Relaxed structures: amorphous Ge41Sb19Te27Se13

A learned potential made each cell by melting and quenching, and DFT then relaxed it at 0 K.

A cell of the glass, with its volume free (Ge40Sb18Se13Te26), relaxed in r2SCAN+rVV10:
97
Lattice="14.2664 0 0 0 14.2664 0 0 0 14.2664" pbc="T T T"
Ge 11.687 5.206 0.041
Te 1.568 6.056 0.162
Ge 7.098 12.524 0.257
Ge 2.493 10.781 0.683
Se 12.819 1.087 0.813
Te 4.684 9.194 0.785
Sb 9.854 12.348 0.899
Sb 8.43 8.381 0.97
Sb 14.26 3.208 1.121
Se 12.318 7.079 1.663
Te 6.369 0.429 1.768
Se 5.829 5.229 1.887
Ge 8.548 2.08 2.031
Ge 8.067 4.567 2.081
Sb 12.93 11.092 2.253
Ge 1.351 14.011 2.313
Te 2.081 2.199 2.813
Ge 10.292 7.799 2.775
Sb 0.661 9.05 2.929
Te 3.385 12.269 2.928
Te 11.285 3.733 3.071
Te 8.476 11.055 3.132
Sb 10.329 0.591 3.414
Ge 9.577 5.622 3.764
Sb 13.519 13.453 3.861
Sb 10.987 10.013 4.146
Ge 5.833 5.581 4.326
Te 3.176 5.904 4.32
Se 6.762 7.987 4.357
Te 13.867 5.38 4.451
Sb 7.874 13.839 4.516
Ge 2.088 10.495 4.583
Te 6.881 2.475 4.769
Sb 13.526 8.056 5.274
Ge 10.767 2.397 5.458
Ge 0.692 12.202 5.682
Ge 5.291 13.58 5.954
Ge 9.258 5.453 6.197
Te 13.275 1.834 6.346
Se 3.282 2.459 6.339
Se 6.03 11.217 6.318
Ge 7.869 7.532 6.363
Sb 3.489 8.953 6.376
Ge 3.316 4.829 6.685
Ge 13.618 4.376 6.833
Ge 7.702 3.662 6.903
Se 9.31 9.403 6.902
Te 9.514 13.333 6.913
Te 13.074 11.015 7.09
Ge 1.136 7.938 7.214
Sb 2.669 13.085 7.201
Ge 11.379 5.321 7.535
Ge 5.643 4.986 7.651
Ge 7.908 11.388 7.776
Ge 1.299 5.565 7.99
Se 6.052 0.287 8.176
Ge 2.76 10.705 8.304
Se 12.087 7.462 8.381
Ge 4.144 1.757 8.485
Te 6.249 7.445 8.476
Sb 8.609 2.016 8.882
Ge 11.986 13.026 8.907
Ge 10.024 8.482 9.112
Sb 0.378 9.686 9.142
Sb 2.026 0.415 9.45
Ge 5.045 3.714 9.655
Te 10.346 4.274 9.726
Te 10.766 10.83 10.219
Te 4.529 10.939 10.198
Ge 8.094 11.494 10.331
Ge 1.309 5.05 10.463
Ge 8.207 7.108 10.473
Te 14.162 12.608 10.597
Sb 0.025 2.733 10.668
Se 11.148 0.786 10.834
Se 7.088 3.266 10.819
Sb 4.213 13.629 11.022
Ge 3.547 4.481 11.407
Ge 11.781 3.013 11.737
Te 7.284 9.311 11.651
Te 1.856 9.025 11.873
Ge 0.54 6.746 12.093
Te 7.354 13.904 12.108
Se 5 6.211 12.234
Te 12.204 6.998 12.183
Ge 10.031 14.054 12.806
Se 3.482 2.622 12.943
Ge 1.098 2.238 13.113
Ge 6.668 2.04 13.219
Te 13.541 12.138 13.274
Ge 3.476 7.592 13.449
Sb 10.23 9.888 13.634
Te 3.398 13.131 13.676
Te 9.401 2.264 13.772
Te 8.996 5.772 14.033
Ge 0.712 14.185 14.132
Ge 12.776 8.92 14.213

A cell of the glass, with its volume free (Ge42Sb20Se13Te28), relaxed in r2SCAN+rVV10:
103
Lattice="14.5865 0 0 0 14.5865 0 0 0 14.5865" pbc="T T T"
Sb 8.473 8.712 0.029
Ge 13.991 13.529 0.015
Te 0.593 7.812 0.119
Sb 4.577 10.091 0.205
Se 0.564 11.48 0.27
Ge 4.189 2.083 0.579
Se 0.893 0.548 0.968
Te 6.071 8.022 1.317
Te 8.126 12.78 1.299
Te 11.737 13.646 1.378
Ge 8.634 4.248 1.531
Sb 11.904 10.37 1.719
Te 6.473 1.339 1.758
Ge 9.228 6.789 1.772
Ge 5.77 11.731 1.847
Ge 9.224 10.47 1.905
Ge 12.587 1.495 2.072
Te 11.81 7.401 2.069
Ge 1.79 11.894 2.325
Te 3.883 13.549 2.26
Sb 2.612 9.356 2.449
Ge 3.28 3.22 2.604
Sb 3.36 5.881 2.62
Ge 0.755 6.486 2.628
Se 6.547 4.886 2.904
Te 13.811 4.519 3.044
Ge 14.472 0.792 3.534
Te 10.755 2.618 3.511
Sb 5.501 2.703 4.049
Se 0.267 8.357 3.968
Ge 8.707 7.486 4.119
Ge 6.142 10.884 4.127
Ge 0.519 13.054 4.111
Ge 1.603 2.405 4.217
Ge 8.419 9.927 4.188
Ge 9.423 0.508 4.394
Sb 12.878 11.739 4.596
Te 4.123 9.467 4.901
Sb 6.606 6.262 5.211
Te 6.023 13.187 5.407
Se 3.174 0.991 5.475
Te 3.185 5.634 5.518
Te 10.589 6.355 5.595
Te 13.236 1.428 6.05
Sb 0.744 4.276 5.972
Se 9.545 11.004 6.006
Ge 1.98 13.537 6.054
Sb 11.471 13.782 6.111
Te 8.422 2.166 6.25
Ge 8.617 4.825 6.314
Ge 8.417 13.116 6.61
Ge 13.558 10.858 7.005
Ge 3.847 12.101 7.051
Se 12.227 8.891 7.29
Te 1.447 10.142 7.59
Se 6.991 8.271 7.666
Sb 0.39 0.065 7.943
Te 5.809 3.44 8.106
Ge 4.922 9.546 8.134
Sb 14.166 7.412 8.174
Sb 2.033 2.973 8.281
Te 12.498 5.093 8.587
Ge 7.985 4.74 8.713
Sb 12.89 12.8 8.736
Ge 7.654 12.344 8.944
Te 3.667 14.008 9.08
Te 10.838 1.654 9.195
Se 7.249 0.269 9.516
Sb 3.802 4.836 9.511
Ge 7.526 6.984 9.628
Ge 0.504 11.003 9.987
Sb 3.524 8.038 10.087
Se 6.145 10.777 10.119
Sb 14.543 2.988 10.275
Ge 9.423 3.592 10.35
Te 9.773 11.984 10.456
Te 9.786 7.827 10.637
Ge 9.442 14.555 10.623
Ge 10.995 5.527 10.716
Te 14.04 8.555 10.795
Ge 4.492 12.402 10.904
Ge 6.073 1.441 11.422
Ge 4.081 3.083 11.536
Te 5.785 7.213 11.588
Te 2.733 10.545 11.624
Sb 1.89 1.689 12.09
Ge 0.235 4.964 12.066
Ge 12.309 1.396 12.264
Ge 8.119 2.703 12.293
Ge 1.758 6.966 12.319
Se 13.434 13.773 12.313
Ge 12.5 5.596 12.666
Te 5.774 13.755 12.843
Te 9.646 0.71 13.197
Te 11.695 10.004 13.423
Ge 4.876 3.99 13.695
Sb 7.414 4.877 13.665
Se 3.541 5.945 14.071
Ge 12.592 7.668 14.085
Sb 0.958 3.539 14.198
Ge 3.097 14.493 14.212
Se 11.383 4.236 14.282
Ge 13.078 2.472 14.397

A cell of the glass, with its volume free (Ge40Sb18Se13Te26), relaxed in r2SCAN+rVV10:
97
Lattice="14.1907 0 0 0 14.1907 0 0 0 14.1907" pbc="T T T"
Se 12.032 1.629 0.135
Sb 2.756 7.527 0.082
Te 1.531 3.319 0.235
Ge 10.537 8.027 0.188
Ge 1.265 13.456 0.599
Te 7.963 0.797 0.722
Te 12.859 10.444 0.709
Ge 9.842 13.23 0.795
Ge 2.952 11.626 0.965
Ge 4.54 1.096 1.085
Se 12.628 5.468 1.123
Ge 5.101 12.887 1.14
Ge 13.385 3.225 1.323
Ge 5.57 4.616 1.41
Ge 7.987 5.24 1.401
Se 4.831 8.229 1.54
Ge 2.173 1.251 1.745
Se 8.782 11.192 1.654
Ge 13.574 12.644 1.888
Ge 11.734 0.076 1.987
Sb 0.855 8.239 2.129
Te 7.977 7.651 2.59
Se 5.421 2.647 2.734
Sb 9.439 3.467 2.684
Ge 6.847 12.194 2.799
Ge 4.615 6.301 2.964
Ge 11.305 5.357 3.124
Sb 2.584 10.302 3.295
Sb 10.68 7.931 3.37
Te 2.068 5.988 3.467
Ge 13.281 2.641 3.721
Ge 0.439 11.765 3.902
Ge 11.15 1.407 4.009
Ge 1.286 1.609 4.108
Te 8.056 14.157 4.224
Sb 10.656 11.879 4.26
Sb 6.212 10.228 4.473
Sb 7.481 3.488 4.792
Se 4.121 13.846 4.768
Se 12.806 4.691 4.87
Sb 6.585 6.499 4.892
Te 12.893 10.1 5.025
Ge 0.701 13.718 5.401
Te 2.661 3.227 5.669
Ge 8.555 10.835 5.739
Te 12.105 13.936 5.883
Ge 5.319 12.209 6.086
Sb 4.803 1.577 6.432
Sb 0.598 7.126 6.407
Te 10.62 7.242 6.375
Se 9.307 3.194 6.704
Te 3.325 7.404 6.92
Sb 7.77 13.176 6.892
Ge 9.071 9.064 7.379
Ge 13.711 11.127 7.507
Ge 8.012 5.576 7.65
Te 3.493 11.17 7.611
Se 0.391 4.898 7.912
Sb 1.527 13.245 7.983
Ge 7.682 2.064 8.242
Te 6.641 8.091 8.228
Ge 2.892 5.158 8.508
Te 13.833 8.713 8.707
Te 13.385 0.95 8.926
Se 6.275 4.153 8.89
Te 11.582 12.012 8.894
Sb 3.858 0.469 8.966
Sb 11.581 3.259 9.065
Ge 10.008 10.027 9.408
Ge 2.249 8.969 9.622
Te 9.766 5.815 9.811
Se 9.584 1.731 9.921
Te 7.882 11.513 9.879
Ge 13.836 6.067 10.148
Te 2.546 2.685 10.207
Te 2.249 6.499 10.928
Sb 6.182 7.624 11.052
Ge 10.088 8.193 11.133
Ge 0.286 1.618 11.216
Ge 7.417 4.936 11.202
Se 2.27 12.715 11.223
Te 6.359 0.864 11.432
Ge 1.319 10.454 11.532
Te 12.888 3.799 11.609
Te 4.99 10.4 11.744
Ge 8.489 2.594 12.087
Sb 12.959 11.181 12.13
Te 12.423 7.806 12.363
Ge 8.258 11.5 12.456
Ge 0.346 13.545 12.462
Se 10.254 12.884 12.674
Ge 4.154 1.819 12.824
Te 4.933 4.366 13.093
Sb 8.185 8.795 13.07
Ge 2.935 9.992 13.303
Ge 6.641 13.181 13.379
Te 9.365 5.607 13.46

A cell of the glass, with its volume free (Ge42Sb20Se13Te28), relaxed in r2SCAN+rVV10:
103
Lattice="14.6606 0 0 0 14.6606 0 0 0 14.6606" pbc="T T T"
Ge 0.122 5.833 0.328
Sb 12.472 9.151 0.342
Sb 11.146 1.789 0.402
Se 4.984 7.018 0.408
Te 0.628 2.815 0.648
Sb 7.718 11.001 0.551
Ge 0.492 9.577 0.691
Te 4.205 0.651 0.962
Te 12.139 6.14 1.055
Te 3.796 11.485 1.058
Sb 9.018 8.51 1.33
Ge 0.605 14.429 1.269
Ge 3.181 3.042 1.38
Te 8.937 0.386 1.613
Ge 1.27 11.931 1.605
Sb 10.073 12.364 1.683
Ge 6.875 6.895 1.861
Se 7.784 4.693 2.03
Te 1.326 7.5 2.297
Te 13.061 0.013 2.748
Ge 13.762 2.68 2.994
Te 12.738 10.08 3.141
Ge 5.127 10.486 3.224
Ge 4.445 0.314 3.55
Se 3.037 3.682 3.71
Sb 9.402 5.325 4.144
Te 5.658 7.342 4.104
Ge 1.521 12.276 4.055
Se 8.771 9.669 4.192
Ge 14.347 8.198 4.3
Te 6.038 13.036 4.307
Sb 5.687 2.521 4.448
Ge 1.143 2.209 4.456
Ge 2.198 14.613 4.538
Sb 13.101 5.643 4.865
Ge 3.252 10.785 4.947
Ge 8.101 7.513 5.069
Sb 13.834 12.15 5.353
Te 10.254 12.82 5.414
Ge 10.941 10.117 5.466
Te 8.219 1.399 5.703
Te 12.062 2.79 5.684
Ge 1.556 9.147 5.776
Se 11.173 6.437 6.54
Ge 4.485 12.359 6.5
Sb 8.051 4.171 6.595
Ge 3.161 14.418 6.75
Ge 4.685 1.684 6.792
Ge 1.146 3.197 6.778
Ge 0.288 5.489 6.832
Se 13.881 14.299 6.842
Sb 4.577 5.84 7.028
Ge 2.195 7.098 7.051
Ge 11.441 0.043 7.152
Ge 10.621 4.145 7.345
Te 5.802 9.389 7.322
Te 14.603 10.368 7.446
Ge 8.086 8.182 7.476
Ge 3.41 3.567 7.625
Ge 8.909 12.205 7.753
Sb 6.73 0.645 8.136
Te 9.957 9.814 8.296
Ge 6.121 11.861 8.384
Sb 14.568 1.797 8.679
Se 13.521 5.876 8.719
Ge 1.981 0.05 8.88
Te 8.086 6.341 9.293
Te 10.876 13.08 9.371
Te 7.077 3.046 9.564
Te 2.088 7.741 9.589
Te 3.511 11.116 9.617
Se 11.147 3.636 9.688
Sb 5.236 7.031 9.662
Ge 3.419 3.115 9.997
Se 3.949 0.787 10.193
Sb 1.108 12.526 10.178
Ge 0.444 5.91 10.479
Ge 9.317 2.644 10.941
Te 0.964 3.289 10.974
Sb 7.864 12.671 11.103
Ge 4.532 4.903 11.29
Ge 8.975 8.925 11.574
Ge 8.944 0.345 11.767
Te 12.157 8.359 11.848
Te 13.199 0.611 11.853
Se 6.352 9.089 11.949
Sb 4.456 10.797 12.415
Ge 14.436 7.093 12.644
Te 2.113 13.66 12.567
Se 2.783 5.5 12.89
Ge 9.091 11.067 12.886
Te 5.782 13.289 12.891
Se 5.898 3.843 12.978
Te 1.539 9.084 12.981
Ge 10.992 0.069 13.055
Sb 11.015 6.001 13.067
Te 13.257 11.518 13.133
Se 8.731 7.251 13.507
Sb 9.226 3.494 13.561
Ge 14.448 13.841 13.661
Ge 10.912 12.408 13.8
Sb 7.404 1.246 13.86
Ge 4.336 4.794 14.555

A cell of the glass, with its volume free (Ge40Sb18Se13Te26), relaxed in r2SCAN+rVV10:
97
Lattice="14.1504 0 0 0 14.1504 0 0 0 14.1504" pbc="T T T"
Ge 13.564 13.264 0.171
Se 3.199 13.066 0.269
Ge 11.075 13.593 0.345
Te 0.733 1.441 0.449
Se 13.51 4.962 0.462
Te 3.792 4.297 0.598
Te 6.173 10.601 0.803
Sb 7.478 4.286 1.183
Te 10.314 7.664 1.274
Ge 9.958 11.663 1.412
Sb 7.134 0.676 1.56
Se 0.368 11.622 1.629
Sb 10.771 1.761 1.702
Te 2.303 7.756 2.058
Ge 9.364 5.623 2.562
Ge 2.05 13.218 2.554
Ge 8.045 12.553 2.669
Sb 4.828 1.377 3.068
Se 11.357 4.445 3.109
Sb 11.643 10.503 3.13
Sb 1.043 5.441 3.167
Te 12.829 0.722 3.41
Te 3.588 11.229 3.754
Sb 12.815 6.878 4.019
Te 6.124 7.229 4.018
Te 5.756 3.738 4.282
Ge 7.467 10.812 4.448
Ge 8.631 6.796 4.601
Ge 2.49 8.6 4.607
Ge 9.189 13.518 4.703
Se 8.855 1.815 4.791
Te 9.759 9.349 5.05
Sb 11.775 12.78 5.08
Ge 12.774 3.178 5.311
Te 2.414 2.312 5.391
Se 2.366 5.959 5.435
Te 14.133 9.201 5.385
Ge 5.789 9.318 5.577
Ge 4.557 0.562 5.79
Ge 3.323 12.54 5.999
Ge 10.484 3.032 6.191
Se 7.523 12.529 6.192
Se 0.924 12.599 6.226
Ge 6.797 2.168 6.331
Ge 12.846 5.516 6.277
Ge 9.211 5.247 6.552
Ge 0.211 2.144 7.015
Ge 0.806 6.126 7.324
Te 3.509 8.717 7.438
Sb 5.109 5.342 7.589
Ge 3.46 3.161 7.702
Te 10.995 6.704 7.739
Te 7.388 8.534 7.657
Ge 4.176 11.229 7.931
Ge 0.772 8.593 7.968
Te 10.719 11.759 8.108
Ge 0.488 14.082 8.072
Ge 10.548 1.544 8.196
Sb 7.546 4.025 8.229
Se 4.237 0.957 8.46
Ge 12.196 13.863 8.65
Te 8.268 0.47 8.862
Sb 1.178 3.887 8.854
Sb 6.714 10.932 8.946
Te 12.752 10.107 9.303
Se 2.793 11.649 9.816
Ge 2.285 14.098 9.941
Te 11.182 3.466 9.954
Ge 3.735 8.297 10.246
Te 4.241 5.67 10.358
Te 13.499 6.135 10.806
Se 5.852 9.363 10.989
Ge 0.203 8.641 11.143
Ge 12.221 14.07 11.103
Te 9.719 7.672 11.179
Ge 8.956 1.97 11.255
Te 6.074 2.693 11.405
Ge 11.108 9.952 11.45
Sb 8.952 11.64 11.489
Ge 12.87 2.267 11.63
Sb 7.047 5.339 11.631
Sb 1.448 2.537 11.677
Te 0.044 12.543 11.886
Se 5.91 13.26 11.92
Se 2.427 8.56 12.254
Ge 10.064 13.942 12.272
Sb 4.48 11.185 12.68
Sb 1.343 5.234 12.871
Ge 11.699 6.585 13.026
Ge 4.013 2.323 13.067
Te 9.455 4.161 13.275
Te 12.867 9.203 13.367
Ge 8.499 8.051 13.551
Ge 8.541 10.495 13.848
Ge 5.14 0.275 13.947
Ge 12.6 2.722 14.091
Sb 6.163 6.589 14.128

A cell of the glass, with its volume free (Ge42Sb20Se13Te28), relaxed in r2SCAN+rVV10:
103
Lattice="14.4904 0 0 0 14.4904 0 0 0 14.4904" pbc="T T T"
Te 2.395 4.623 0.004
Ge 3.547 2.266 0.511
Se 7.442 2.068 0.892
Ge 1.733 0.555 1.024
Se 0.367 7.883 0.962
Sb 5.064 10.603 1.103
Te 13.44 11.892 1.236
Ge 11.505 10.099 1.359
Te 5.59 5.473 1.459
Se 8.518 12.748 1.6
Se 8.821 7.883 1.926
Ge 5.483 2.844 2.006
Ge 2.575 11.012 2.022
Ge 10.573 2.98 2.053
Ge 13.126 8.519 2.456
Sb 11.469 6.409 2.677
Ge 2.512 13.41 2.83
Te 5.112 13.793 2.81
Te 12.993 3.747 2.971
Ge 7.535 6.221 3.106
Ge 2.648 6.89 3.199
Sb 9.617 0.848 3.437
Ge 8.352 11.26 3.485
Ge 9.138 4.32 3.649
Ge 6.099 10.073 3.573
Te 2.278 2.534 3.896
Se 13.385 0.024 3.996
Te 10.883 10.797 4.121
Te 2.349 9.529 4.195
Sb 5.008 1.991 4.543
Ge 14.091 9.989 4.495
Te 0.488 6.251 4.644
Se 8.137 2.443 4.888
Te 6.395 7.819 4.872
Ge 5.198 12.022 5.092
Ge 11.58 0.99 5.229
Se 11.235 7.137 5.219
Te 7.696 13.19 5.349
Ge 14.01 12.62 5.41
Ge 3.713 5.967 5.521
Te 2.149 13.129 5.527
Ge 12.412 3.324 5.561
Ge 10.528 4.904 5.579
Ge 1.804 4.295 5.843
Se 5.614 4.437 6.06
Ge 10.414 10.392 6.747
Te 14.371 9.064 7.091
Ge 14.159 4.138 7.225
Ge 11.104 14.127 7.277
Ge 9.23 12.468 7.386
Ge 1.873 0.501 7.616
Se 9.445 4.706 7.66
Te 8.806 8.567 7.69
Te 5.205 10.493 7.713
Te 4.576 0.967 7.849
Sb 3.145 7.343 7.813
Ge 13.3 13.098 7.862
Ge 13.194 6.531 7.958
Ge 12.518 10.707 8.016
Ge 2.451 10.805 8.129
Ge 4.759 3.574 8.229
Ge 10.589 6.639 8.647
Te 13.928 2.298 9.184
Sb 2.452 4.87 9.201
Te 10.555 1.296 9.25
Te 5.532 6.958 9.328
Se 2.21 13.115 9.357
Sb 7.628 1.045 9.5
Sb 7.004 3.814 9.766
Ge 8.606 12.115 9.808
Ge 5.972 9.509 10.039
Se 11.996 9.797 10.144
Ge 14.356 12.952 10.214
Te 14.326 6.561 10.41
Te 2.019 9.526 10.525
Sb 8.671 9.501 10.505
Te 6.116 12.748 10.585
Sb 1.994 1.957 10.887
Te 9.5 6.001 11.049
Ge 10.085 13.775 11.032
Sb 12.713 4.305 11.201
Sb 3.893 5.866 11.568
Ge 13.503 11.06 11.668
Sb 4.269 10.338 12.003
Ge 0.521 14.489 12.134
Ge 5.788 3.992 12.153
Sb 8.453 0.965 12.304
Se 11.857 12.927 12.378
Te 4.564 1.654 12.586
Se 11.553 2.019 12.755
Sb 0.454 3.337 12.897
Sb 10.786 7.7 12.949
Sb 6.827 13.301 13.284
Te 7.344 9.519 13.38
Te 2.425 13.243 13.569
Sb 9.251 11.557 13.864
Ge 10.3 3.672 14.092
Ge 7.551 4.346 14.113
Te 12.284 5.576 14.06
Ge 8.389 7.096 14.093
Te 3.895 8.388 14.154
Sb 13.657 1.108 14.282
Sb 0.98 10.276 14.475
